Relaxed structures from a DFT study of a regular Al-O bond near the interface of Al2O3 on GaN(0001)

They can include metastable forms and reference structures, such as a clean host or a free molecule. Learned potentials proposed many of the starting structures, and made any amorphous part.

A reaction's end (Al52FGa75H5N75O79), relaxed in r2SCAN:
287
Lattice="11.4785 0 0 -0.4415 11.47 0 -0.3313 -0.3754 23.6772" pbc="T T T"
N 2.539 4.009 0.047
N 0.801 10.108 0.031
N 8.76 2.474 0.122
N 10.968 4.8 0.14
N 7.887 5.515 0.056
N 6.549 0.191 0.229
N 0.344 1.705 0.19
N 4.763 6.285 0.177
N 1.698 7.078 0.244
N 6.975 8.57 0.152
N 3.914 9.384 0.195
N 10.063 7.846 0.277
N 9.166 10.905 0.281
Ga 5.167 1.498 0.674
Ga 2.166 2.211 0.696
Ga 7.374 3.758 0.688
Ga 4.316 4.487 0.744
Ga 2.55 10.647 0.74
Ga 10.489 3.025 0.785
Ga 1.248 5.255 0.791
Ga 9.595 6.027 0.815
Ga 6.57 6.767 0.779
Ga 3.493 7.59 0.82
Ga 0.355 8.376 0.826
Ga 5.681 9.847 0.825
Ga 10.975 11.356 0.796
Ga 8.31 0.748 0.851
Ga 8.7 9.097 0.878
N 5.186 1.469 2.661
N 2.113 2.229 2.666
N 10.505 2.999 2.729
N 7.398 3.755 2.682
N 4.307 4.514 2.706
N 1.235 5.287 2.734
N 6.534 6.811 2.735
N 2.542 10.651 2.703
N 10.955 11.403 2.738
N 8.288 0.719 2.776
N 9.618 6.042 2.76
N 3.44 7.587 2.755
N 0.358 8.356 2.762
N 8.727 9.115 2.802
N 5.652 9.882 2.759
Ga 3.431 0.966 3.34
Ga 5.638 3.244 3.334
Ga 6.507 0.213 3.365
Ga 0.357 1.726 3.362
Ga 8.728 2.511 3.377
Ga 2.551 4.002 3.361
Ga 10.949 4.777 3.387
Ga 7.844 5.526 3.367
Ga 4.764 6.295 3.357
Ga 1.675 7.068 3.391
Ga 10.062 7.83 3.391
Ga 6.957 8.594 3.403
Ga 3.871 9.384 3.364
Ga 0.796 10.139 3.396
Ga 9.178 10.911 3.391
N 6.506 0.215 5.313
N 3.414 0.974 5.298
N 0.34 1.734 5.319
N 8.731 2.505 5.332
N 5.631 3.26 5.295
N 2.533 4.016 5.317
N 10.939 4.782 5.337
N 7.842 5.548 5.318
N 4.753 6.316 5.309
N 1.657 7.071 5.338
N 10.053 7.838 5.339
N 6.955 8.618 5.343
N 3.861 9.387 5.312
N 0.775 10.141 5.338
N 9.172 10.916 5.336
Ga 5.176 1.483 5.946
Ga 4.301 4.532 5.94
Ga 3.428 7.597 5.944
Ga 11.377 -0.045 5.977
Ga 8.274 0.716 5.96
Ga 2.096 2.241 5.982
Ga 10.498 3.005 5.987
Ga 7.392 3.77 5.957
Ga 1.218 5.288 5.993
Ga 9.607 6.05 5.968
Ga 6.52 6.825 5.953
Ga 0.337 8.353 5.978
Ga 8.733 9.127 5.961
Ga 5.625 9.903 5.957
Ga 2.542 10.662 5.957
N -0.104 -0.041 7.929
N 8.264 0.711 7.911
N 5.155 1.493 7.891
N 2.08 2.25 7.945
N 10.494 3.01 7.948
N 7.384 3.777 7.906
N 4.285 4.551 7.888
N 9.597 6.05 7.92
N 6.523 6.848 7.899
N 3.419 7.607 7.887
N 0.328 8.357 7.93
N 8.739 9.136 7.906
N 5.615 9.921 7.904
N 2.53 10.668 7.901
N 1.202 5.291 7.957
Ga 8.714 2.493 8.54
Ga 5.604 3.273 8.512
Ga 4.75 6.337 8.506
Ga 10.031 7.831 8.547
Ga 6.958 8.654 8.51
Ga 3.848 9.391 8.535
Ga 6.482 0.245 8.559
Ga 3.404 0.97 8.57
Ga 0.322 1.725 8.617
Ga 2.543 4.029 8.595
Ga 10.907 4.798 8.622
Ga 7.828 5.563 8.555
Ga 1.669 7.083 8.557
Ga 0.778 10.149 8.555
Ga 9.165 10.923 8.563
N 5.586 3.291 10.448
N 4.76 6.36 10.436
N 6.968 8.703 10.441
N 6.431 0.297 10.515
N 3.366 0.958 10.519
N 8.699 2.493 10.47
N 7.797 5.567 10.517
N 1.671 7.079 10.502
N 10.021 7.811 10.504
N 3.842 9.398 10.475
N 0.788 10.123 10.513
N 9.172 10.936 10.508
N 0.297 1.7 10.599
N 2.57 4.022 10.568
N 10.861 4.801 10.611
Ga 7.357 3.755 11.033
Ga 0.314 8.333 11.004
Ga 4.345 4.604 11.101
Ga 6.503 6.906 11.068
Ga 3.449 7.617 11.114
Ga 8.738 9.165 11.098
Ga 5.614 9.952 11.054
Ga -0.111 -0.128 11.235
Ga 8.238 0.718 11.181
Ga 5.076 1.569 11.162
Ga 2.063 2.229 11.209
Ga 10.428 2.983 11.17
Ga 1.182 5.237 11.247
Ga 2.539 10.641 11.185
Ga 9.524 6.067 11.259
H 8.189 0.593 12.708
O 7.214 3.36 12.846
O 0.992 3.84 12.769
O 6.652 7.372 12.836
O 1.478 6.121 12.925
O 3.897 7.56 12.927
O 9.046 9.039 12.929
O 5.416 9.977 12.883
O 4.571 2.084 12.966
O 4.711 4.808 12.968
F 0.135 8.318 12.963
O -0.306 10.86 13.042
O 1.876 1.532 13.055
O 10.188 2.596 13.052
O 9.12 6.168 13.114
H 1.371 7.062 13.098
O 2.643 10.676 13.08
Al 0.41 2.422 13.705
Al 8.207 7.682 13.691
Al 5.58 3.374 13.78
Al 5.384 8.356 13.807
Al 8.578 2.856 13.907
Al 4.213 10.767 13.948
Al 4.021 6.123 13.956
Al 10.518 9.415 14.043
Al 1.624 -0.196 14.126
Al 1.278 4.865 14.219
Al 3.117 2.202 14.274
O 8.515 1.297 14.784
O 0.212 1.055 14.947
Al 9.498 5.733 14.856
O 7.003 8.629 14.853
O 5.424 0.52 14.971
O -0.229 5.23 15.018
O 2.652 5.728 15.033
O 5.139 6.881 15.044
O 4.364 9.384 15.01
O 1.498 3.123 15.098
O 4.202 3.424 15.067
O 8.975 4.046 15.103
O 9.662 7.669 15.072
O 6.705 2.991 15.2
O 0.646 9.827 15.186
O 9.406 10.326 15.248
O 2.964 0.698 15.271
Al 10.01 0.584 15.393
Al 6.915 1.175 15.606
O 7.554 5.973 15.648
Al 7.93 9.669 15.955
Al 6.523 7.326 16.129
Al 7.492 4.27 16.248
Al 4.379 0.841 16.535
Al 0.652 2.039 16.592
Al 2.403 6.447 16.624
O 7.166 11.089 16.569
O 2.555 8.217 16.706
Al 4.073 9.124 16.676
O 10.301 1.532 16.826
Al 4.299 3.93 16.767
Al -0.178 5.14 16.786
Al 0.969 9.173 16.818
O 9.698 5.876 16.981
Al 9.619 7.655 16.958
O 0.764 6.515 17.147
O 7.972 8.305 17.092
O 6.07 1.442 17.208
O 5.917 4.514 17.349
O 3.766 2.365 17.412
O 5.324 8.017 17.369
O 10.768 8.932 17.402
O 0.222 3.587 17.475
O 3.965 10.728 17.459
O 3.237 5.187 17.565
O 8.519 3.849 17.75
O 1.412 1.212 17.931
Al 7.079 0.373 18.083
Al 9.469 2.435 18.051
O 1.57 9.824 18.45
Al 9.065 5.416 18.694
O 8.451 1.165 18.769
O 9.705 7.265 19.031
Al 1.518 -0.041 19.14
Al 5.087 7.668 19.09
Al 10.256 9.265 19.11
Al 3.488 2.355 19.159
Al 5.943 4.663 19.165
O 10.747 4.975 19.345
O 8.671 10.129 19.343
O 5.877 10.798 19.267
O -0.636 10.986 19.336
Al 0.336 3.462 19.364
Al 2.958 5.307 19.435
O 3.742 8.792 19.406
Al 4.065 10.632 19.352
O 10.555 2.206 19.456
O 2.186 3.602 19.468
O 4.699 6.003 19.483
O 3.378 0.596 19.578
O 1.724 6.629 19.559
Al 9.863 0.48 19.669
O 4.943 3.283 19.728
O 7.562 5.226 19.709
Al 1.942 8.439 19.661
Al -0.161 6.666 19.787
O 6.511 8.111 19.949
Al 7.107 9.709 19.873
O 0.13 8.497 20.072
O 1.582 -0.268 21.125
O 0.518 3.627 21.302
O 3.089 5.12 21.33
O 3.974 10.618 21.313
O 9.351 0.64 21.409
O 6.763 2.06 21.382
O 3.45 2.277 21.497
O 10.778 6.296 21.526
O 2.043 8.671 21.48
Al 5.309 2.962 21.619
O 8.979 3.865 21.583
O 5.85 4.785 21.597
O 7.248 9.781 21.641
Al 3.164 0.449 21.669
Al 7.628 5.15 21.674
O 8.03 6.936 21.732
O 4.839 7.66 21.75
O 10.035 9.268 21.73
Al 2.24 3.628 21.82
Al 0.478 9.613 21.753
Al 8.38 2.137 21.916
Al 10.617 4.52 21.949
Al 6.643 8.088 21.895
Al 4.512 5.907 21.992
Al 3.667 9.011 22.022
Al 9.649 7.527 22.123
Al 8.78 10.487 22.14
H -0.015 1.311 22.846
H 6.257 -0.208 22.885
H 1.37 6.733 22.9
N 3.102 0.53 23.641
N 5.276 2.882 23.66

A reaction's end (Al52FGa75H5N75O79), relaxed in HSE06:
287
Lattice="11.4785 0 0 -0.4415 11.47 0 -0.3313 -0.3754 23.6772" pbc="T T T"
N 7.864 5.498 0.045
N 0.794 10.088 0.034
N 8.747 2.456 0.117
N 2.532 4.01 0.072
N 10.957 4.786 0.121
N 6.542 0.175 0.228
N 0.34 1.689 0.188
N 4.748 6.268 0.164
N 6.963 8.555 0.15
N 3.904 9.367 0.182
N 1.686 7.066 0.255
N 10.045 7.833 0.301
N 9.154 10.886 0.285
Ga 5.163 1.484 0.671
Ga 2.161 2.199 0.694
Ga 7.363 3.738 0.678
Ga 4.314 4.475 0.749
Ga 2.546 10.631 0.736
Ga 10.482 3.012 0.769
Ga 1.228 5.246 0.796
Ga 9.582 6.003 0.804
Ga 6.557 6.752 0.77
Ga 3.484 7.576 0.817
Ga 0.344 8.359 0.834
Ga 5.67 9.832 0.818
Ga 10.967 11.34 0.792
Ga 8.303 0.733 0.852
Ga 8.684 9.083 0.888
N 5.196 1.453 2.657
N 2.123 2.213 2.659
N 10.511 2.982 2.716
N 7.406 3.738 2.674
N 4.319 4.498 2.706
N 1.238 5.271 2.737
N 6.541 6.795 2.727
N 2.551 10.634 2.698
N 10.962 11.385 2.733
N 8.296 0.702 2.775
N 9.622 6.023 2.75
N 3.449 7.57 2.75
N 0.364 8.339 2.766
N 8.731 9.097 2.806
N 5.66 9.864 2.752
Ga 3.442 0.95 3.331
Ga 0.366 1.711 3.349
Ga 5.65 3.226 3.332
Ga 6.517 0.194 3.364
Ga 8.738 2.494 3.368
Ga 2.561 3.985 3.352
Ga 10.951 4.758 3.381
Ga 7.852 5.509 3.36
Ga 4.776 6.28 3.354
Ga 1.685 7.052 3.387
Ga 10.068 7.811 3.387
Ga 6.965 8.576 3.402
Ga 3.882 9.367 3.358
Ga 0.806 10.123 3.393
Ga 9.187 10.892 3.389
N 6.532 0.194 5.311
N 3.442 0.959 5.285
N 0.366 1.718 5.302
N 8.756 2.484 5.322
N 5.659 3.24 5.29
N 2.561 3.993 5.305
N 10.954 4.762 5.33
N 7.868 5.531 5.31
N 4.781 6.298 5.304
N 1.684 7.052 5.333
N 10.08 7.819 5.336
N 6.984 8.598 5.343
N 3.89 9.369 5.302
N 0.801 10.124 5.335
N 9.194 10.893 5.331
Ga 5.202 1.463 5.943
Ga 7.423 3.754 5.947
Ga 4.328 4.513 5.929
Ga 3.46 7.581 5.932
Ga 2.575 10.649 5.943
Ga -0.08 -0.057 5.959
Ga 8.303 0.695 5.953
Ga 2.123 2.217 5.971
Ga 10.525 2.98 5.976
Ga 1.241 5.261 5.966
Ga 9.63 6.036 5.967
Ga 6.55 6.807 5.952
Ga 0.364 8.334 5.971
Ga 8.763 9.105 5.967
Ga 5.654 9.88 5.954
N -0.073 -0.048 7.901
N 8.314 0.687 7.904
N 5.198 1.47 7.887
N 2.119 2.222 7.933
N 10.536 2.978 7.937
N 7.434 3.764 7.893
N 4.326 4.53 7.874
N 1.235 5.252 7.922
N 9.637 6.041 7.921
N 6.571 6.83 7.894
N 3.468 7.593 7.873
N 0.383 8.336 7.928
N 8.793 9.108 7.919
N 5.661 9.892 7.899
N 2.581 10.661 7.878
Ga 6.533 0.217 8.54
Ga 8.752 2.474 8.526
Ga 5.655 3.255 8.495
Ga 4.798 6.32 8.494
Ga 1.725 7.034 8.5
Ga 7.008 8.632 8.518
Ga 3.885 9.384 8.53
Ga 0.822 10.159 8.504
Ga 3.446 0.954 8.583
Ga 0.369 1.698 8.621
Ga 2.584 3.998 8.565
Ga 10.937 4.768 8.589
Ga 7.87 5.546 8.563
Ga 10.094 7.81 8.569
Ga 9.217 10.901 8.565
N 5.657 3.276 10.415
N 4.817 6.346 10.414
N 1.751 6.986 10.446
N 0.829 10.164 10.425
N 6.516 0.261 10.483
N 3.421 0.957 10.533
N 8.749 2.479 10.458
N 2.609 4.008 10.54
N 7.856 5.56 10.525
N 7.043 8.686 10.453
N 3.879 9.406 10.467
N 9.243 10.908 10.518
N 0.365 1.675 10.622
N 10.908 4.763 10.568
N 10.151 7.79 10.558
Ga 0.497 8.351 10.917
Ga 5.662 9.935 11.041
Ga 8.3 0.696 11.149
Ga 5.177 1.534 11.143
Ga 10.477 2.947 11.125
Ga 7.409 3.744 11.052
Ga 4.406 4.579 11.057
Ga 1.237 5.25 11.096
Ga 6.547 6.894 11.084
Ga 3.494 7.623 11.1
Ga 8.829 9.134 11.112
Ga 2.147 2.237 11.222
Ga 2.551 10.632 11.229
Ga -0.042 -0.161 11.263
Ga 9.582 6.04 11.289
F 1.809 8.719 12.337
H 8.357 0.665 12.69
O 6.686 7.421 12.844
O 4.887 1.882 12.924
O 7.315 3.368 12.873
O 4.821 4.733 12.91
O 1.034 5.093 12.938
O 4.055 7.472 12.851
O 5.392 10.005 12.868
O 9.169 8.984 12.954
O 1.818 2.493 13.076
O 10.347 2.962 13.057
O 9.052 6.132 13.137
O -0.185 10.716 13.072
O 2.606 11.034 13.115
H 1.018 8.234 13.417
Al 5.607 3.267 13.737
Al 8.226 7.699 13.696
Al 0.426 3.579 13.784
O 0.214 7.793 13.802
Al 5.37 8.385 13.8
Al 8.696 2.864 13.872
Al 4.153 6.058 13.884
Al 4.218 10.89 13.895
Al 10.589 9.333 14.132
Al 1.595 -0.179 14.312
Al 0.844 6.214 14.361
Al 2.762 2.491 14.6
O 2.607 6.124 14.733
O 8.586 1.306 14.759
O 11.023 5.017 14.812
Al 9.254 5.673 14.915
O 6.99 8.639 14.88
O 4.259 9.408 14.941
O 4.104 3.587 15.024
O 5.447 0.464 15.056
O 0.322 0.906 15.088
O 5.157 6.861 15.06
O 8.866 3.966 15.197
O 9.497 7.545 15.16
O 2.919 0.868 15.326
O 6.583 2.95 15.254
O 0.738 9.848 15.312
O 9.45 10.262 15.276
Al 10.089 0.54 15.379
O 1.29 3.225 15.403
Al 6.954 1.161 15.609
O 7.521 5.904 15.79
Al 7.957 9.643 15.983
Al 6.522 7.328 16.149
Al 7.412 4.173 16.337
O 0.804 6.366 16.391
Al 4.417 0.854 16.527
Al 2.529 6.481 16.455
Al 0.595 1.96 16.643
Al -0.176 4.94 16.584
Al 4.058 9.157 16.631
O 7.221 11.093 16.565
Al 4.335 3.941 16.753
O 2.554 8.21 16.829
O 10.293 1.431 16.866
Al 0.995 9.189 16.896
O 9.802 5.789 17.039
Al 9.58 7.561 17.023
O 7.957 8.295 17.141
O 6.099 1.419 17.233
O 5.299 8.048 17.349
O 3.788 2.38 17.36
O 5.897 4.481 17.422
O 3.224 5.212 17.443
O 10.817 8.788 17.434
O 3.927 10.737 17.454
O -0.026 3.523 17.572
O 8.494 3.794 17.805
Al 7.111 0.354 18.089
O 1.437 1.347 18.106
Al 9.536 2.428 18.07
O 1.551 9.857 18.499
Al 9.062 5.322 18.725
O 8.467 1.153 18.78
O 9.677 7.213 19.041
Al 3.364 2.344 19.072
Al 5.051 7.674 19.067
Al 10.254 9.252 19.11
Al 1.5 -0.022 19.215
Al 5.888 4.643 19.239
O 5.875 10.761 19.245
Al 4.052 10.631 19.35
O -0.653 10.973 19.308
Al 0.298 3.428 19.421
O 2.133 3.66 19.384
Al 2.901 5.322 19.368
O 4.628 6.008 19.438
O 1.609 6.631 19.359
O 3.715 8.789 19.425
O 8.668 10.09 19.355
O 10.539 2.161 19.539
O 10.69 4.931 19.521
O 3.375 0.602 19.605
Al 1.913 8.434 19.647
Al 9.841 0.456 19.688
O 4.835 3.269 19.727
O 7.534 5.197 19.729
Al -0.233 6.654 19.852
O 6.477 8.079 19.942
Al 7.096 9.668 19.862
O 0.099 8.486 20.096
O 1.563 -0.288 21.138
O 0.529 3.597 21.33
O 3.015 5.162 21.296
O 3.949 10.608 21.312
O 9.306 0.607 21.419
O 6.736 2.083 21.369
O 3.396 2.284 21.534
O 5.8 4.781 21.544
O 2.023 8.624 21.466
Al 5.255 2.942 21.597
O 8.955 3.85 21.597
O 10.781 6.319 21.588
O 7.229 9.747 21.631
Al 3.15 0.448 21.673
Al 7.601 5.127 21.672
O 8.014 6.917 21.736
O 4.819 7.643 21.747
O 10.016 9.253 21.751
Al 0.462 9.583 21.765
Al 8.351 2.124 21.91
Al 2.232 3.648 21.86
Al 10.601 4.513 21.911
Al 6.622 8.062 21.893
Al 4.465 5.9 21.978
Al 3.647 8.995 22.005
Al 8.75 10.461 22.147
Al 9.618 7.524 22.158
H -0.016 1.296 22.846
H 6.251 -0.227 22.886
H 1.35 6.721 22.914
N 3.095 0.516 23.644
N 5.262 2.868 23.654

A reaction's end (Al52FGa75H5N75O79), relaxed in HSE06:
287
Lattice="11.4785 0 0 -0.4415 11.47 0 -0.3313 -0.3754 23.6772" pbc="T T T"
N 2.539 4.009 0.047
N 0.801 10.108 0.034
N 8.761 2.474 0.128
N 10.97 4.8 0.142
N 7.886 5.516 0.06
N 6.549 0.191 0.234
N 0.344 1.706 0.197
N 4.762 6.286 0.177
N 1.697 7.079 0.25
N 6.974 8.571 0.155
N 3.914 9.383 0.193
N 10.063 7.846 0.277
N 9.167 10.905 0.279
Ga 5.167 1.498 0.675
Ga 2.166 2.212 0.697
Ga 7.374 3.758 0.688
Ga 4.315 4.489 0.743
Ga 2.55 10.647 0.739
Ga 10.49 3.025 0.788
Ga 1.248 5.256 0.793
Ga 9.596 6.027 0.814
Ga 6.569 6.767 0.778
Ga 3.492 7.591 0.821
Ga 0.355 8.376 0.828
Ga 5.679 9.847 0.826
Ga 10.975 11.356 0.798
Ga 8.311 0.746 0.852
Ga 8.701 9.098 0.876
N 5.186 1.47 2.663
N 2.114 2.23 2.668
N 10.505 3 2.732
N 7.398 3.755 2.683
N 4.307 4.515 2.706
N 1.236 5.287 2.736
N 6.535 6.811 2.735
N 2.543 10.651 2.704
N 10.956 11.404 2.74
N 8.289 0.719 2.777
N 9.618 6.043 2.759
N 3.441 7.588 2.756
N 0.357 8.356 2.764
N 8.727 9.115 2.801
N 5.652 9.882 2.76
Ga 3.432 0.966 3.34
Ga 5.638 3.245 3.334
Ga 6.508 0.213 3.365
Ga 0.357 1.727 3.362
Ga 8.728 2.511 3.377
Ga 2.552 4.003 3.361
Ga 10.95 4.779 3.388
Ga 7.845 5.527 3.366
Ga 4.765 6.296 3.357
Ga 1.676 7.068 3.391
Ga 10.062 7.831 3.391
Ga 6.958 8.595 3.401
Ga 3.872 9.384 3.365
Ga 0.797 10.14 3.396
Ga 9.179 10.911 3.392
N 6.507 0.216 5.313
N 3.415 0.975 5.299
N 0.341 1.735 5.319
N 8.732 2.506 5.332
N 5.631 3.261 5.295
N 2.535 4.017 5.317
N 10.94 4.784 5.337
N 7.844 5.549 5.317
N 4.754 6.316 5.31
N 1.658 7.071 5.339
N 10.054 7.839 5.339
N 6.956 8.618 5.343
N 3.862 9.388 5.313
N 0.777 10.142 5.339
N 9.173 10.917 5.337
Ga 5.177 1.484 5.945
Ga 4.302 4.533 5.94
Ga 3.429 7.597 5.944
Ga 11.378 -0.044 5.976
Ga 8.275 0.717 5.959
Ga 2.098 2.242 5.981
Ga 10.5 3.006 5.985
Ga 7.393 3.772 5.955
Ga 1.219 5.288 5.992
Ga 9.608 6.051 5.968
Ga 6.521 6.826 5.952
Ga 0.339 8.354 5.977
Ga 8.733 9.127 5.96
Ga 5.626 9.904 5.955
Ga 2.543 10.663 5.956
N -0.102 -0.039 7.927
N 8.265 0.713 7.911
N 5.157 1.494 7.891
N 2.082 2.252 7.944
N 10.496 3.012 7.946
N 7.385 3.779 7.905
N 4.286 4.552 7.888
N 9.598 6.051 7.919
N 6.525 6.85 7.898
N 3.421 7.608 7.887
N 0.33 8.358 7.93
N 8.739 9.137 7.905
N 5.616 9.922 7.903
N 2.532 10.669 7.9
N 1.203 5.292 7.956
Ga 8.716 2.497 8.537
Ga 5.605 3.275 8.511
Ga 4.752 6.338 8.505
Ga 10.031 7.832 8.543
Ga 6.959 8.655 8.508
Ga 3.849 9.392 8.533
Ga 6.483 0.245 8.557
Ga 3.405 0.972 8.568
Ga 0.324 1.728 8.614
Ga 2.544 4.03 8.595
Ga 10.909 4.799 8.622
Ga 7.829 5.564 8.554
Ga 1.671 7.083 8.556
Ga 0.78 10.152 8.55
Ga 9.167 10.924 8.56
N 5.588 3.293 10.446
N 4.764 6.36 10.435
N 6.97 8.707 10.439
N 6.431 0.298 10.513
N 3.368 0.962 10.518
N 8.703 2.5 10.466
N 7.798 5.568 10.515
N 1.674 7.08 10.502
N 10.023 7.812 10.5
N 3.842 9.398 10.473
N 0.791 10.125 10.508
N 9.176 10.937 10.505
N 0.3 1.703 10.598
N 2.571 4.025 10.569
N 10.863 4.803 10.611
Ga 7.358 3.756 11.032
Ga 0.317 8.336 10.992
Ga 4.347 4.604 11.101
Ga 6.506 6.91 11.066
Ga 3.452 7.616 11.112
Ga 8.741 9.166 11.095
Ga 5.614 9.953 11.054
Ga -0.107 -0.124 11.227
Ga 8.24 0.724 11.168
Ga 5.078 1.572 11.159
Ga 2.064 2.232 11.208
Ga 10.432 2.985 11.172
Ga 1.182 5.239 11.248
Ga 2.542 10.645 11.182
Ga 9.524 6.07 11.257
H 8.193 0.614 12.702
O 7.213 3.358 12.845
O 0.999 3.838 12.773
O 6.66 7.381 12.833
O 1.454 6.124 12.927
O 3.905 7.552 12.92
O 9.056 9.04 12.927
O 5.407 9.973 12.882
O 4.573 2.084 12.965
O 4.708 4.803 12.971
F 0.141 8.331 12.957
O -0.299 10.87 13.036
O 1.882 1.537 13.057
O 10.193 2.601 13.053
O 9.121 6.175 13.113
H 1.298 7.057 13.097
O 2.644 10.683 13.078
Al 0.416 2.424 13.709
Al 8.214 7.687 13.69
Al 5.579 3.369 13.781
Al 5.386 8.353 13.804
Al 8.577 2.856 13.904
Al 4.025 6.123 13.955
Al 10.525 9.433 14.033
Al 4.21 10.761 13.951
Al 1.627 -0.191 14.125
Al 1.273 4.866 14.219
Al 3.122 2.198 14.278
O 8.518 1.3 14.783
O 7.007 8.629 14.85
O 0.215 1.056 14.947
Al 9.491 5.736 14.857
O 5.424 0.515 14.97
O -0.236 5.225 15.02
O 2.652 5.727 15.027
O 5.143 6.885 15.038
O 4.363 9.379 15.011
O 1.493 3.121 15.104
O 4.204 3.418 15.073
O 8.964 4.052 15.096
O 9.649 7.662 15.076
O 6.706 2.988 15.199
O 0.644 9.83 15.184
O 9.412 10.33 15.239
O 2.968 0.697 15.272
Al 10.013 0.587 15.389
Al 6.917 1.171 15.6
O 7.549 5.971 15.667
Al 7.942 9.665 15.945
Al 6.524 7.332 16.125
Al 7.493 4.267 16.251
Al 4.388 0.835 16.534
Al 0.653 2.038 16.595
Al 2.403 6.437 16.622
O 7.179 11.088 16.556
O 2.55 8.21 16.703
Al 4.07 9.117 16.675
O 10.309 1.529 16.823
Al 4.307 3.919 16.774
Al -0.183 5.134 16.785
Al 0.966 9.167 16.813
O 9.697 5.871 16.984
Al 9.613 7.648 16.96
O 0.769 6.499 17.145
O 7.972 8.312 17.09
O 6.077 1.426 17.201
O 3.778 2.355 17.419
O 5.92 4.499 17.359
O 5.321 8.012 17.368
O 10.767 8.922 17.399
O 0.21 3.583 17.479
O 3.966 10.721 17.458
O 3.244 5.182 17.563
O 8.527 3.843 17.749
O 1.412 1.223 17.944
Al 9.481 2.432 18.048
Al 7.09 0.36 18.072
O 1.564 9.82 18.445
Al 9.067 5.406 18.695
O 8.461 1.155 18.757
O 9.707 7.259 19.027
Al 1.518 -0.044 19.139
Al 5.084 7.67 19.091
Al 10.261 9.264 19.107
Al 3.484 2.353 19.163
Al 5.941 4.662 19.172
O 10.747 4.972 19.348
Al 4.067 10.63 19.349
O 5.883 10.793 19.26
O -0.637 10.985 19.333
Al 0.335 3.459 19.364
Al 2.96 5.306 19.433
O 3.738 8.793 19.404
O 8.677 10.123 19.358
O 10.554 2.204 19.459
O 2.185 3.603 19.47
O 4.699 6.005 19.482
O 3.378 0.591 19.579
O 1.724 6.63 19.557
Al 9.862 0.478 19.67
O 4.936 3.287 19.736
O 7.564 5.218 19.711
Al 1.939 8.439 19.659
Al -0.163 6.664 19.783
Al 7.109 9.708 19.878
O 6.503 8.116 19.955
O 0.127 8.494 20.072
O 1.582 -0.272 21.122
O 0.52 3.63 21.302
O 3.093 5.118 21.328
O 3.972 10.616 21.309
O 9.345 0.639 21.409
O 6.766 2.076 21.389
O 3.447 2.273 21.496
O 10.773 6.295 21.524
O 2.041 8.671 21.477
Al 5.307 2.968 21.623
O 8.981 3.866 21.592
O 5.851 4.789 21.597
O 7.251 9.777 21.644
Al 3.163 0.444 21.665
Al 7.629 5.148 21.678
O 8.028 6.935 21.735
O 10.04 9.266 21.736
Al 2.242 3.629 21.817
O 4.837 7.66 21.753
Al 0.48 9.612 21.754
Al 8.379 2.14 21.923
Al 10.618 4.522 21.949
Al 6.642 8.087 21.898
Al 4.512 5.908 21.992
Al 3.663 9.011 22.019
Al 9.647 7.526 22.123
Al 8.782 10.484 22.137
H 6.258 -0.211 22.893
H -0.016 1.312 22.855
H 1.368 6.735 22.909
N 3.102 0.53 23.642
N 5.274 2.882 23.664
